Relaxed structures: Fd-3m ZnGa2O4(100) on Ima2 Sr2In2O5(100)

1 cell of ZnGa2O4(100) on 1 of Sr2In2O5(100), with [01-1] along [001]; the film is strained by +3.0% and −1.1% in the plane and −1.1% along its normal. The learned potential PET-MAD placed the film on the substrate, for up to three pairs of terminations. DFT then relaxed up to 6 Å on each side of the interface, with the rest of the substrate held and the rest of the film rigid, and the same atoms of each slab alone.

The interface (18 Ga, 12 In, 66 O, 12 Sr and 9 Zn atoms), relaxed in r2SCAN+rVV10:
117
Lattice="5.8194 0 0 0 6.0588 0 0 0 57.6" pbc="T T F"
O 2.901 3.75 7.186
In 2.843 5.621 7.521
O 2.644 0.558 9.204
O 5.486 2.569 9.397
Sr 3.045 2.961 9.58
Sr 0.003 0.275 9.877
O 1.442 4.578 11.207
O 4.338 4.659 11.219
In 5.775 3.071 11.408
In 2.863 0.038 11.552
O 1.397 1.531 11.756
O 4.327 1.492 11.837
Sr 2.935 3.174 13.173
Sr 0.026 5.915 13.173
O 5.522 3.508 13.667
O 2.612 5.58 13.667
In 3.099 0.377 15.438
O 5.189 0.711 15.438
O 2.279 2.318 15.438
In 0.189 2.652 15.438
O 5.522 3.508 17.209
O 2.612 5.58 17.209
Sr 2.935 3.174 17.703
Sr 0.026 5.915 17.703
O 4.338 1.479 19.134
O 1.429 1.55 19.134
In 2.86 0 19.401
In 5.77 3.029 19.401
O 1.429 4.509 19.668
O 4.338 4.579 19.668
Sr 0.026 0.144 21.099
Sr 2.935 2.885 21.099
O 2.612 0.479 21.593
O 5.522 2.551 21.593
In 0.189 3.407 23.365
O 2.279 3.741 23.365
O 5.189 5.347 23.365
In 3.099 5.682 23.365
O 2.612 0.479 25.136
O 5.522 2.551 25.136
Sr 2.953 2.871 25.572
Sr 0.009 0.125 25.753
O 1.485 4.454 26.86
O 4.324 4.552 27.127
In 5.782 3.077 27.159
In 2.844 0.019 27.391
O 1.373 1.606 27.66
O 4.343 1.573 27.675
Sr 2.859 3.205 28.891
O 2.471 5.554 29.366
Sr 0.123 0.529 29.774
O 1.566 3.339 31.216
O 4.237 3.388 31.184
In 2.879 5.08 31.383
O 4.268 0.646 31.621
O 1.541 0.665 31.719
Ga 2.917 2.071 31.787
Zn 5.811 3.43 32.461
Ga 1.445 0.485 33.636
Ga 4.398 0.473 33.599
O 0.003 5.135 33.646
O 2.92 5.212 33.567
O 2.935 1.889 33.653
O 5.815 1.871 33.721
Zn 2.912 3.582 34.67
O 1.306 0.473 35.593
O 4.518 0.468 35.586
Ga 5.813 2 35.675
Ga 5.817 5.016 35.661
O 1.308 3.519 35.765
O 4.511 3.519 35.77
Zn 2.916 0.484 36.728
O 0.005 2.154 37.643
O 5.815 4.877 37.644
Ga 1.456 3.514 37.729
Ga 4.366 3.515 37.728
O 2.915 2.153 37.816
O 2.905 4.877 37.816
Zn 0.001 0.486 38.722
O 1.596 3.51 39.71
O 4.226 3.519 39.709
Ga 2.911 2.001 39.787
Ga 2.91 5.03 39.788
O 1.597 0.481 39.863
O 4.227 0.49 39.865
Zn 0.002 3.514 40.852
Ga 1.456 0.485 41.844
Ga 4.366 0.485 41.844
O 2.905 1.847 41.759
O 2.915 5.183 41.759
O 5.815 1.847 41.932
O 0.005 5.182 41.931
Zn 2.911 3.515 42.837
O 1.317 0.49 43.825
O 4.506 0.48 43.825
Ga 0 2 43.903
Ga 0.002 5.03 43.903
O 1.317 3.519 43.98
O 4.507 3.51 43.978
Zn 2.911 0.408 44.962
O 2.876 2.148 45.931
O 0.017 2.164 45.869
O 0.004 4.869 45.877
Ga 1.454 3.538 45.956
Ga 4.352 3.519 45.951
O 2.902 4.845 46.109
Zn 0.124 0.475 46.924
Ga 2.878 1.874 47.81
O 4.186 3.38 47.9
O 4.292 0.558 47.997
O 1.584 3.42 48.035
O 1.686 0.44 48.088
Ga 2.91 4.974 48.214
Zn 5.767 2.968 48.983
Ga 4.584 0.417 49.913
O 3.568 5.055 49.999
O 5.437 1.832 50.415

The strained slab of Fd-3m ZnGa2O4(100) alone (18 Ga, 36 O and 9 Zn atoms), relaxed in r2SCAN+rVV10:
63
Lattice="5.8194 0 0 0 6.0588 0 0 0 33.6" pbc="T T F"
O 1.642 3.147 7.23
O 4.311 1.017 7.541
Ga 2.973 2.131 7.637
Zn 0.575 3.498 8.711
Ga 4.436 0.465 9.352
O 2.957 5.28 9.517
O 2.884 1.899 9.577
O 0.1 5.179 9.591
O 0.122 1.807 9.688
Ga 1.598 0.465 9.821
Zn 2.926 3.634 10.584
O 4.536 0.475 11.514
Ga 5.798 1.987 11.642
Ga 5.791 5.033 11.647
O 1.319 0.463 11.685
O 1.304 3.529 11.712
O 4.51 3.517 11.713
Zn 2.986 0.483 12.717
O 0.004 2.152 13.611
O 5.814 4.875 13.611
Ga 1.455 3.513 13.696
Ga 4.365 3.513 13.696
O 2.914 2.151 13.783
O 2.904 4.875 13.784
Zn 0 0.484 14.689
O 1.596 3.508 15.677
O 4.226 3.518 15.677
O 1.596 0.479 15.83
O 4.226 0.488 15.832
Ga 2.91 1.999 15.754
Ga 2.909 5.028 15.755
Zn 0.001 3.512 16.819
O 2.904 1.846 17.727
O 2.914 5.181 17.726
Ga 1.455 0.484 17.811
Ga 4.365 0.483 17.812
O 5.814 1.845 17.899
O 0.004 5.18 17.898
Zn 2.91 3.514 18.805
O 1.316 0.488 19.792
O 4.505 0.478 19.792
Ga -0.001 1.999 19.871
O 1.316 3.518 19.948
O 4.506 3.509 19.946
Ga 0.001 5.029 19.87
Zn 2.91 0.406 20.929
O 0.016 2.163 21.837
O 0.003 4.867 21.844
O 2.875 2.147 21.898
Ga 1.454 3.536 21.924
Ga 4.351 3.517 21.918
O 2.901 4.844 22.076
Zn 0.123 0.474 22.891
Ga 2.877 1.873 23.777
O 4.185 3.378 23.867
O 4.291 0.556 23.965
O 1.583 3.418 24.003
O 1.685 0.438 24.056
Ga 2.909 4.972 24.182
Zn 5.766 2.967 24.95
Ga 4.583 0.416 25.88
O 3.567 5.053 25.966
O 5.436 1.831 26.383

The interface (18 Ga, 12 In, 66 O, 12 Sr and 9 Zn atoms), relaxed in r2SCAN+rVV10:
117
Lattice="5.8194 0 0 0 6.0588 0 0 0 57.6" pbc="T T F"
O 2.901 3.75 7.228
In 2.843 5.621 7.563
O 2.644 0.558 9.247
O 5.486 2.569 9.439
Sr 3.045 2.961 9.622
Sr 0.003 0.275 9.919
O 1.442 4.578 11.249
O 4.338 4.659 11.261
In 5.775 3.071 11.45
In 2.863 0.038 11.594
O 1.397 1.531 11.798
O 4.327 1.492 11.879
Sr 2.935 3.174 13.215
Sr 0.026 5.915 13.215
O 5.522 3.508 13.709
O 2.612 5.58 13.709
In 3.099 0.377 15.48
O 5.189 0.711 15.48
O 2.279 2.318 15.48
In 0.189 2.652 15.48
O 5.522 3.508 17.252
O 2.612 5.58 17.252
Sr 2.935 3.174 17.745
Sr 0.026 5.915 17.745
O 4.338 1.479 19.176
O 1.429 1.55 19.176
In 2.86 0 19.443
In 5.77 3.029 19.443
O 1.429 4.509 19.71
O 4.338 4.579 19.71
Sr 0.026 0.144 21.141
Sr 2.935 2.885 21.141
O 2.612 0.479 21.635
O 5.522 2.551 21.635
In 0.189 3.407 23.407
O 2.279 3.741 23.407
O 5.189 5.347 23.407
In 3.099 5.682 23.407
O 2.612 0.479 25.178
O 5.522 2.551 25.178
Sr 5.816 0.161 25.642
Sr 2.913 2.895 25.743
O 1.305 4.575 26.971
O 4.296 4.479 27.266
In 2.846 6.035 27.286
In 5.792 2.998 27.395
O 4.392 1.407 27.649
O 1.495 1.609 27.649
Sr 0.016 5.864 29.018
Sr 3.043 3.091 29.349
O 2.491 5.522 29.282
O 5.656 3.29 29.781
In 2.719 0.093 31.134
O 3.635 1.782 31.644
Ga 5.494 3.744 31.562
O 3.874 4.557 31.741
O 1.064 4.97 31.749
Zn 2.404 4.406 33.063
O 5.548 2.939 33.379
Ga 3.985 1.559 33.52
O 2.484 0.209 33.834
O 5.392 0.32 33.759
O 2.484 2.78 33.94
Ga 0.97 1.504 33.975
Zn 5.482 4.652 34.671
O 3.875 1.553 35.747
Ga 2.617 0.038 35.823
O 1.236 1.534 35.856
Ga 2.594 3.021 35.868
O 1.261 4.567 35.871
O 3.9 4.559 35.867
Zn 5.42 1.535 36.915
O 2.573 3.209 37.793
O 2.583 5.932 37.794
Ga 1.122 4.569 37.879
Ga 4.032 4.57 37.878
O 5.483 3.208 37.965
O 5.493 5.931 37.966
Zn 2.577 1.541 38.872
Ga 5.488 0.026 39.938
Ga 5.486 3.056 39.937
O 0.982 4.564 39.86
O 4.171 4.574 39.859
O 0.981 1.536 40.013
O 4.171 1.545 40.015
Zn 2.576 4.569 41.002
O 5.483 0.179 41.909
O 5.492 2.902 41.909
Ga 1.122 1.54 41.994
Ga 4.032 1.54 41.994
O 2.573 0.178 42.081
O 2.583 2.902 42.082
Zn 5.487 4.57 42.987
O 1.262 1.545 43.975
O 3.892 1.535 43.975
Ga 2.577 0.027 44.053
Ga 2.578 3.055 44.053
O 1.261 4.574 44.13
O 3.891 4.566 44.128
Zn 5.487 1.54 45.085
O 2.57 3.226 46.025
O 2.583 5.944 46.034
O 5.51 3.21 46.149
Ga 1.123 4.602 46.117
Ga 4.038 4.564 46.107
O 5.468 5.943 46.162
Zn 2.538 1.557 47.077
Ga 5.447 0.071 48.102
Ga 5.553 3.017 48.082
O 4.239 4.547 48.082
O 0.957 4.597 48.118
O 0.924 1.497 48.255
O 4.169 1.614 48.297
Zn 2.61 4.574 49.362
Ga 2.875 1.533 49.967
O 2.283 3.075 50.384
O 3.261 5.987 50.388

The strained slab of Fd-3m ZnGa2O4(100) alone (18 Ga, 36 O and 9 Zn atoms), relaxed in r2SCAN+rVV10:
63
Lattice="5.8194 0 0 0 6.0588 0 0 0 32" pbc="T T F"
O 3.799 3.627 6.561
O 1.046 4.837 6.644
Ga 5.427 3.984 6.929
Zn 2.561 4.512 7.662
O 5.529 2.893 8.67
O 5.435 0.285 8.766
O 2.586 0.198 8.865
Ga 1.071 1.479 8.943
Ga 4.055 1.575 8.903
O 2.537 2.817 8.929
Zn 5.496 4.645 9.794
Ga 2.597 0.006 10.87
O 1.263 1.51 10.87
O 3.885 1.548 10.852
Ga 2.562 3.047 10.885
O 3.898 4.559 10.947
O 1.262 4.566 10.952
Zn 5.478 1.531 11.98
O 2.574 3.201 12.852
Ga 1.123 4.562 12.937
Ga 4.033 4.563 12.937
O 2.583 5.925 12.852
O 5.484 3.2 13.024
O 5.493 5.924 13.025
Zn 2.578 1.534 13.93
O 0.983 4.557 14.918
O 4.172 4.567 14.918
Ga 5.488 0.019 14.996
Ga 5.487 3.049 14.996
O 0.982 1.529 15.071
O 4.172 1.538 15.073
Zn 2.577 4.562 16.061
O 5.484 0.172 16.967
O 5.493 2.895 16.968
O 2.574 0.171 17.14
Ga 1.123 1.533 17.053
Ga 4.033 1.533 17.053
O 2.584 2.895 17.14
Zn 5.488 4.563 18.046
O 1.262 1.538 19.033
O 3.892 1.528 19.034
Ga 2.577 0.02 19.111
Ga 2.579 3.048 19.112
O 1.262 4.567 19.189
O 3.891 4.558 19.187
Zn 5.488 1.532 20.144
O 2.571 3.219 21.084
O 2.583 5.937 21.093
O 5.51 3.203 21.208
Ga 1.123 4.595 21.176
Ga 4.039 4.557 21.166
O 5.469 5.936 21.221
Zn 2.539 1.55 22.135
Ga 5.553 3.01 23.141
O 4.239 4.54 23.141
Ga 5.448 0.064 23.16
O 0.958 4.59 23.177
O 0.925 1.49 23.314
O 4.17 1.607 23.356
Zn 2.61 4.567 24.42
Ga 2.875 1.525 25.026
O 2.284 3.068 25.442
O 3.262 5.98 25.447
